Relaxed structures: amorphous Hf45Al26Zr21La8 oxide

A learned potential made each cell by melting and quenching, and DFT then relaxed it at 0 K.

A cell of the glass, with its volume free (Al9Hf16La3O64Zr7), relaxed in r2SCAN+rVV10:
99
Lattice="10.7274 0 0 0 10.7274 0 0 0 10.7274" pbc="T T T"
O 1.267 3.278 0.01
Al 7.727 4.934 0.132
O 9.602 9.132 0.123
O 4.208 2.482 0.345
O 6.406 8.714 0.259
O 3.713 10.095 0.314
Al 0.083 10.416 0.262
Al 4.772 0.835 0.402
Al 10.608 4.365 0.508
Zr 8.321 1.981 0.582
O 8.682 6.472 0.621
O 7.871 0.019 0.767
O 6.152 5.447 0.765
O 10.319 1.26 0.978
Zr 4.566 6.429 1.152
O 8.977 4.013 1.321
O 2.354 7.378 1.297
Zr 2.765 3.532 1.382
O 1.009 10.039 1.744
O 5.561 0.294 1.865
O 0.891 4.762 1.981
Hf 3.031 9.309 2.04
Hf 6.979 9.559 2.063
O 2.139 1.976 2.338
Al 8.733 6.717 2.349
Al 0.596 1.211 2.511
O 7.594 2.041 2.512
O 3.423 5.251 2.539
O 4.681 8.076 2.496
O 10.441 7.278 2.574
O 7.307 7.607 2.845
Hf 1.672 6.279 2.94
O 8.837 9.803 3.241
O 10.275 2.341 3.451
Hf 10.66 9.07 3.469
O 3.513 10.497 3.501
Zr 8.476 3.484 3.608
O 8.809 5.543 3.657
O 1.918 8.386 3.722
La 5.612 1.267 3.978
O 0.752 0.164 4.146
O 6.439 9.756 4.09
Hf 5.73 7.691 4.335
O 6.688 3.473 4.636
O 5.26 5.852 4.565
O 4.123 2.807 4.683
O 1.152 5.902 4.914
Al 5.121 4.229 5.128
O 9.875 8.231 5.244
Hf 2.57 9.96 5.183
Zr 8.119 9.658 5.333
Hf 0.076 1.959 5.372
O 9.514 3.806 5.444
Hf 9.839 5.99 5.364
O 9.093 0.811 5.502
O 1.607 3.272 5.485
O 4.286 8.461 5.561
O 7.077 7.983 5.89
O 4.046 0.409 5.995
O 6.702 0.384 6.393
O 1.565 0.759 6.428
Hf 3.178 2.254 6.427
O 3.978 4.327 6.596
O 8.292 5.848 6.623
O 1.989 8.571 6.561
Zr 1.874 4.929 6.671
O 10.696 5.324 7.22
Hf 8.313 1.26 7.367
O 10.112 2.316 7.43
Hf 3.817 7.76 7.379
O 8.71 9.9 7.465
O 7.387 3.015 7.569
Hf 5.187 0.121 7.678
Hf 8.925 4.259 7.806
O 5.308 6.426 7.791
Zr 7.183 7.088 7.813
La 0.291 9.388 7.781
O 4.522 1.98 7.978
O 2.012 3.232 8.017
O 2.503 6.357 8.051
O 6.289 8.951 8.425
O 3.846 9.474 8.384
O 8.771 7.818 8.953
Hf 0.636 2.315 9.115
La 5.216 3.968 9.103
O 7.65 5.338 9.064
O 8.539 0.901 9.342
O 0.757 0.336 9.473
O 9.78 3.574 9.649
O 0.827 8.173 9.615
O 5.706 0.239 9.711
Hf 7.865 9.681 9.7
Al 4.922 9.131 9.945
Hf 2.108 6.675 10.036
O 4.094 7.541 10.109
Al 9.9 7.396 10.289
O 0.243 5.895 10.368
O 7.025 3.235 10.459
O 3.385 5.115 10.629

A cell of the glass, with its volume free (Al9Hf16La3O66Zr8), relaxed in r2SCAN+rVV10:
102
Lattice="10.7488 0 0 0 10.7488 0 0 0 10.7488" pbc="T T T"
O 5.127 3.677 0.048
O 5.831 1.262 0.173
Zr 6.58 5.278 0.44
Al 1.469 8.151 0.388
O 8.118 0.041 0.523
O 1.124 9.871 0.735
Hf 9.306 3.43 0.787
O 8.824 5.466 0.864
O 10.697 7.35 1.044
O 0.364 4.369 1.128
Zr 3.982 6.962 1.072
O 3.89 0.28 1.178
O 2.436 2.991 1.193
Zr 10.093 10.584 1.243
Al 7.041 1.056 1.422
Hf 4.229 2.386 1.369
O 10.438 1.753 1.538
O 6.057 7.143 1.645
O 2.618 8.185 1.949
O 7.849 2.497 1.952
O 3.875 5.459 2.229
Hf 2.468 10.171 2.294
O 6.898 4.804 2.452
Zr 10.582 5.864 2.576
O 8.884 9.536 2.563
Hf 1.011 2.843 2.724
O 6.344 0.364 2.863
O 9.645 3.963 3.007
O 4.63 3.085 3.124
O 2.385 1.362 3.196
O 0.577 10.194 3.21
O 9.03 7.041 3.257
Al 7.918 3.657 3.424
Zr 7.001 6.69 3.364
Al 7.484 10.019 3.549
O 1.566 4.568 3.598
O 0.638 7.159 4.072
Hf 10.134 8.758 4.111
O 3.268 9.983 4.132
Hf 3.701 5.011 4.174
O 6.799 8.6 4.359
O 0.335 2.03 4.595
O 5.574 5.974 4.642
O 8.048 5.261 4.724
La 4.774 1.511 4.768
O 7.223 2.79 4.857
O 3.126 6.837 4.873
O 8.554 10.398 4.904
Hf 1.651 0.33 5.059
Al 1.488 6.445 5.576
O 4.668 3.801 5.681
La 4.46 8.607 5.684
O 0.388 9.607 5.67
O 2.487 2.084 5.884
O 10.717 5.355 5.893
Al 9.141 6.091 5.895
O 9.201 7.877 5.901
O 6.293 0.264 6.009
Hf 0.777 3.397 6.032
Hf 6.553 4.599 5.995
O 2.408 4.787 5.999
Al 7.841 9.123 6.06
Zr 7.917 1.312 6.462
O 3.122 10.525 6.533
O 9.516 2.768 6.844
O 1.366 7.582 7.015
O 6.671 8.253 6.991
Al 3.822 4.545 7.202
O 8.145 5.46 7.211
O 8.786 10.195 7.3
O 6.931 3.157 7.467
O 5.39 5.524 7.452
O 0.797 0.276 7.706
Hf 10.702 9.158 7.668
Zr 2.793 1.325 7.857
O 1.163 2.883 7.91
O 4.242 8.006 7.924
O 4.067 3.059 8.188
Hf 8.854 3.901 8.367
O 2.829 5.421 8.379
Hf 6.044 7.175 8.524
O 7.407 1.104 8.557
O 4.611 0.698 8.722
Hf 2.561 7.314 8.707
O 9.062 8.353 8.921
Al 0.316 1.315 9.127
Zr 5.835 2.472 9.142
O 10.224 5.281 9.066
Hf 8.091 10.128 9.322
O 0.769 8.17 9.399
O 1.989 1.422 9.742
O 10.048 2.701 9.74
O 7.544 6.433 9.745
O 6.295 9.137 9.739
O 10.058 10.709 9.774
La 1.76 4.068 9.954
O 7.624 3.655 10.055
Hf 9.567 6.786 10.114
O 5.029 6.324 10.165
Hf 4.665 10.198 10.201
O 3.299 8.755 10.262
O 2.248 6.502 10.677

A cell of the glass, with its volume free (Al9Hf16La3O64Zr7), relaxed in r2SCAN+rVV10:
99
Lattice="10.6594 0 0 0 10.6594 0 0 0 10.6594" pbc="T T T"
Hf 2.462 0.525 0.11
O 5.83 9.557 0.219
Hf 4.912 2.774 0.335
O 0.206 3.361 0.393
O 2.556 6.679 0.422
O 5.471 6.957 0.382
O 2.905 2.425 0.737
Hf 1.916 4.544 0.665
Al 9.339 4.601 0.689
O 4.082 4.685 0.696
Hf 0.783 7.62 0.651
O 0.938 9.776 0.732
O 0.125 5.72 0.931
O 9.274 8.584 0.958
O 8.088 5.902 1.187
O 9.224 0.342 1.505
O 3.228 10.481 1.799
O 5.121 1.391 1.879
O 8.863 3.328 1.936
Hf 7.296 1.885 2.032
O 6.134 3.613 1.957
Zr 4.27 6.487 2.006
O 7.066 8.151 2.099
Hf 5.191 9.916 2.14
O 1.163 1.164 2.306
Al 8.263 9.495 2.251
O 1.878 3.588 2.548
O 1.024 8.092 2.58
Al 7.438 6.53 2.736
Hf 0.304 9.976 2.652
O 7.004 10.613 2.69
Zr 0 2.792 2.757
O 4.208 8.273 2.786
Hf 3.16 1.604 2.98
O 2.759 5.896 3.1
O 5.859 5.906 3.323
O 9.264 9.325 3.716
O 4.015 3.315 3.95
O 6.847 2.168 4
Hf 5.937 3.948 4.007
O 4.275 0.246 4.105
O 9.784 1.622 4.238
O 0.245 4.343 4.243
O 8.284 6.721 4.253
Hf 2.299 4.427 4.429
O 1.178 10.026 4.424
La 2.623 8.153 4.613
O 1.971 1.959 4.734
O 7.904 4.192 4.856
Al 9.088 8.109 4.962
O 5.177 8.494 5.427
Zr 8.138 2.193 5.63
Zr 9.545 5.142 5.591
O 2.758 6.056 5.584
O 10.416 7.163 5.617
Hf 0.318 0.633 5.678
O 6.901 0.433 5.927
Hf 4.986 10.409 5.939
O 5.504 4.346 6.093
Al 2.77 2.144 6.319
La 6.056 6.704 6.417
O 8.316 8.551 6.54
O 9.234 0.805 6.639
O 9.688 3.326 6.59
O 2.286 3.802 6.569
O 3.109 9.848 6.551
O 4.419 1.809 6.755
O 0.075 9.579 6.938
O 8.293 5.928 7.037
O 1.534 1.239 7.187
Al 5.436 3.134 7.386
Zr 2.232 5.716 7.514
Hf 7.877 10.253 7.54
O 7.106 2.555 7.635
O 0.148 5.529 7.61
O 1.643 7.658 7.583
Hf 10.18 7.557 7.707
O 4.112 6.476 7.985
Zr 1.806 9.688 8.036
O 5.828 9.986 7.987
La 0.332 2.97 8.547
Al 8.227 5.493 8.7
O 6.642 6.193 9.025
O 8.907 1.091 9.141
O 5.161 3.772 9.055
Al 7.803 2.439 9.263
O 2.206 4.515 9.291
O 8.235 9.227 9.308
O 0.282 8.598 9.406
O 0.871 0.654 9.484
O 9.126 6.771 9.452
Al 4.94 10.171 9.492
O 8.646 4.023 9.614
Hf 4.749 5.707 9.649
O 3.212 9.619 9.559
O 4.326 1.13 9.844
Hf 9.837 10.253 10.254
Zr 7.488 7.669 10.615
O 6.865 2.048 10.654

A cell of the glass, with its volume free (Al10Hf16La2O66Zr8), relaxed in r2SCAN+rVV10:
102
Lattice="10.6569 0 0 0 10.6569 0 0 0 10.6569" pbc="T T T"
O 1.734 1.433 0.213
O 7.911 6.246 0.273
O 1.299 4.739 0.502
O 8.225 3.671 0.656
Zr 6.501 4.959 0.729
O 4.839 8.746 0.765
Al 2.221 3.284 1.043
O 10.305 10.163 0.969
Hf 6.841 1.796 1.109
O 7.708 9.223 1.19
O 2.369 9.641 1.237
O 0.793 7.449 1.412
Hf 9.476 6.806 1.59
O 3.554 2.274 1.7
Al 9.631 2.863 1.668
Al 1.681 5.951 1.74
O 5.593 0.458 1.822
O 8.656 1.319 1.821
O 3.312 6.813 1.835
Zr 1.283 0.603 2.047
Al 6.062 9.361 2.051
Al 3.391 8.556 2.242
O 0.742 2.702 2.3
O 6.341 3.276 2.366
O 5.718 5.704 2.392
O 2.65 4.592 2.639
O 0.081 5.47 2.582
Hf 8.958 10.144 2.793
O 9.414 8.149 3.045
Al 4.106 5.665 3.101
O 8.191 5.952 3.07
O 9.113 3.422 3.339
O 4.82 8.817 3.263
O 7.166 9.489 3.502
O 0.137 10.553 3.549
O 2.584 0.635 3.552
Zr 4.023 2.214 3.662
Hf 7.032 4.496 3.827
O 2.488 8.545 3.803
Hf 0.699 4.217 4.06
O 4.873 4.138 4.365
O 8.513 0.666 4.554
O 5.453 1.237 4.56
O 4.23 6.521 4.707
Hf 8.847 7.077 4.696
Al 9.076 2.328 4.775
Al 3.996 8.25 4.819
O 2.547 3.105 4.912
Zr 1.557 9.964 4.949
O 1.892 5.577 4.997
Hf 6.556 10.421 5.139
O 10.13 5.721 5.343
O 10.621 8.425 5.344
O 0.025 2.796 5.38
O 7.707 3.284 5.416
O 7.169 5.899 5.482
Hf 3.574 4.842 5.894
O 7.797 8.397 5.892
O 3.049 0.438 5.98
O 5.164 9.057 5.976
Hf 0.987 6.922 6.317
O 2.548 8.453 6.307
O 0.516 0.437 6.387
Hf 1.804 2.047 6.61
O 7.364 0.285 6.885
Hf 7.156 4.38 7.007
La 9.483 9.709 7.035
O 5.249 5.359 7.237
Hf 6.569 7.484 7.241
O 3.325 3.365 7.308
O 2.263 5.723 7.499
O 5.893 2.898 7.553
Zr 3.668 9.933 7.56
O 10.356 7.285 7.787
O 7.739 6.031 8.078
O 0.727 2.997 8.18
O 2.307 0.872 8.35
O 5.014 8.06 8.348
O 5.061 0.434 8.427
Hf 7.006 1.405 8.429
O 8.18 3.268 8.413
O 7.94 8.476 8.668
Zr 4.611 3.894 8.819
O 9.057 0.764 8.868
Al 9.079 6.832 9.019
Zr 1.382 4.826 9.125
O 0.179 9.831 9.139
Hf 0.481 1.255 9.288
O 9.996 5.242 9.406
O 2.954 9.214 9.409
Al 9.155 3.748 9.761
O 2.163 6.859 9.881
O 2.987 3.587 9.957
O 5.079 5.6 10.036
Zr 4.114 7.475 10.017
O 7.033 0.461 10.214
Hf 8.719 9.755 10.195
O 5.838 2.932 10.272
O 9.754 7.847 10.378
Hf 1.131 8.605 10.439
La 3.981 0.536 10.555
O 10.227 2.624 10.569

A cell of the glass, with its volume free (Al9Hf16La3O64Zr7), relaxed in r2SCAN+rVV10:
99
Lattice="10.7203 0 0 0 10.7203 0 0 0 10.7203" pbc="T T T"
O 1.217 2.777 0.049
O 0.565 0.333 0.408
O 7.747 5.436 0.418
O 8.572 9.033 0.409
O 8.854 1.34 0.502
Al 3.147 6.014 0.949
O 10.324 5.993 0.956
Hf 6.595 9.465 1.043
Hf 5.978 6.315 1.165
Hf 2.12 1.516 1.382
Al 5.308 1.924 1.4
Al 1.589 8.966 1.394
O 5.346 0.208 1.506
O 1.905 4.931 1.552
Hf 9.584 10.366 1.555
O 6.63 3.064 1.721
O 3.748 2.593 1.786
O 2.439 7.491 1.825
Al 8.831 5.563 1.867
O 5.795 8.057 2.239
O 4.33 5.826 2.346
O 0.088 8.855 2.256
O 2.254 10.334 2.325
O 9.026 3.898 2.529
O 7.779 10.293 2.538
O 7.222 5.803 2.832
Hf 0.756 6.423 2.762
O 9.503 6.635 3.207
O 1.45 1.967 3.289
O 9.999 0.584 3.464
Zr 7.119 3.817 3.617
La 3.094 4.008 3.644
Zr 10.296 2.881 3.748
O 0.674 4.624 3.669
La 4.021 7.813 3.889
O 5.334 3.128 4.186
Hf 1.314 10.593 4.178
O 1.551 7.289 4.406
O 8.192 2.243 4.469
Hf 8.003 10.695 4.495
Hf 8.305 6.856 4.739
O 7.917 8.749 4.876
O 3.081 9.914 4.922
O 6.051 0.432 5.016
O 3.971 5.784 5.049
O 7.276 5.178 5.267
O 0.151 9.342 5.305
Al 5.482 2.055 5.56
O 10.041 3.514 5.592
O 1.09 1.013 5.899
Al 0.644 7.686 5.915
O 5.119 8.613 5.923
Al 4.548 10.399 5.862
O 3.858 1.527 5.982
O 9.887 6.585 5.992
O 1.996 3.94 6.059
O 8.959 0.458 6.342
O 6.72 2.746 6.599
Hf 8.7 2.461 6.743
Hf 3.264 5.432 6.808
O 1.521 6.438 7
Hf 0.018 4.853 7.077
Hf 0.017 10.437 7.097
Zr 2.228 2.265 7.242
Hf 6.778 4.817 7.253
O 4.806 4.299 7.374
O 8.719 4.411 7.52
O 0.756 8.625 7.589
O 5.261 10.522 7.556
O 6.861 6.74 7.652
Zr 5.648 8.391 7.815
O 0.069 2.796 7.889
O 3.951 7.006 7.981
O 7.635 9.079 8.108
O 1.346 0.661 8.475
O 3.796 1.982 8.519
O 2.466 4.167 8.582
O 8.207 1.799 8.734
Hf 2.187 7.683 8.759
Al 7.965 10.659 8.844
O 10.569 5.799 8.872
O 3.379 9.422 8.938
O 9.736 10.545 8.895
O 6.55 4.168 9.195
Zr 4.473 3.78 9.343
Hf 4.714 0.442 9.396
La 8.581 7.295 9.454
Zr 10.338 1.734 9.761
Al 1.932 10.355 9.768
O 6.556 10.513 9.918
O 2.168 6.298 10.168
O 9.613 3.659 10.26
O 5.487 2.204 10.356
Hf 0.719 4.792 10.444
O 6.247 7.75 10.422
O 1.394 8.801 10.365
Zr 7.701 3.181 10.568
O 3.134 0.516 10.677
O 4.534 5.349 10.672

A cell of the glass, with its volume free (Al9Hf16La3O66Zr8), relaxed in r2SCAN+rVV10:
102
Lattice="10.7045 0 0 0 10.7045 0 0 0 10.7045" pbc="T T T"
La 9.873 2.169 0.007
Hf 0.235 6.142 0.034
O 5.509 9.384 0.133
O 4.846 2.135 0.402
O 3.15 4.66 0.456
O 4.073 7.371 0.544
Al 8.329 7.479 0.47
O 1.644 2.121 0.58
O 10.632 10.645 0.746
O 10.625 4.308 0.96
O 2.851 10.519 0.976
Al 6.509 5.337 1.132
O 10.004 7.67 1.061
O 8.051 9.246 1.108
O 7.199 3.703 1.189
O 1.575 6.192 1.645
Hf 6.326 1.889 1.742
Al 3.506 6.083 1.72
Zr 4.215 9.159 1.661
Al 9.878 9.311 1.699
O 7.623 6.523 1.823
Hf 1.809 3.757 1.966
Zr 1.26 0.599 2.323
O 5.312 5.704 2.357
O 0.904 9.196 2.445
O 10.272 1.922 2.487
O 5.299 0.168 2.603
O 7.77 1.089 2.853
O 2.655 1.989 2.857
O 3.251 7.699 2.866
O 3.239 4.776 2.994
O 5.799 8.331 3.08
Hf 7.183 9.829 3.064
La 9.226 4.193 3.209
Hf 1.056 7.394 3.232
O 9.219 9.69 3.277
O 5.439 2.672 3.36
O 9.979 6.536 3.547
Al 6.552 6.718 3.488
O 0.861 4.086 3.714
Hf 4.051 1.243 4.103
Hf 4.872 4.427 4.135
O 7.023 5.091 4.214
O 3.059 10.083 4.207
O 0.642 0.589 4.298
Zr 9.301 0.776 4.397
O 2.194 6.554 4.829
Hf 3.762 8.009 4.852
O 3.457 3.126 5.017
O 5.086 6.459 4.961
O 0.288 8.38 5.03
O 7.498 10.177 5.012
O 7.503 7.375 5.078
O 8.666 2.555 5.153
O 9.911 4.905 5.396
Zr 9.589 6.945 5.519
Hf 1.37 4.772 5.573
O 5.048 9.227 5.826
Zr 1.171 10.052 5.786
O 4.778 1.141 5.987
O 5.642 4.143 6.132
Al 6.552 5.769 6.073
O 9.947 0.071 6.297
Hf 6.853 8.929 6.54
O 2.74 8.716 6.593
O 2.277 0.895 6.76
O 0.463 3.166 6.808
Zr 9.171 3.562 6.781
O 0.486 6.356 6.795
Hf 4.174 2.964 6.943
O 2.789 4.577 6.996
O 8.113 5.378 7.125
O 8.819 8.049 7.273
Hf 4.086 10.446 7.378
O 6.349 6.981 7.517
Al 9.436 9.756 7.689
Al 1.299 1.975 7.776
O 0.539 9.235 7.752
O 7.695 10.341 7.769
Zr 1.68 7.41 7.974
O 5.504 9.307 8.346
Al 8.037 6.74 8.391
O 4.708 1.389 8.5
O 4.82 4.094 8.524
O 8.715 2.96 8.64
O 3.573 6.778 8.615
O 2.543 2.756 8.786
O 0.386 1.103 8.957
O 1.196 5.527 9.115
O 2.786 10.347 9.087
Hf 3.077 4.801 9.159
La 6.557 3.192 9.45
O 9.395 9.761 9.474
Hf 5.237 7.543 9.558
O 7.345 7.913 9.695
Hf 0.807 9.931 9.733
Zr 7.267 10.052 9.801
O 9.047 6.231 9.852
O 1.157 7.938 9.887
Hf 3.288 1.344 10.215
O 6.068 5.711 10.202
O 7.405 1.173 10.695
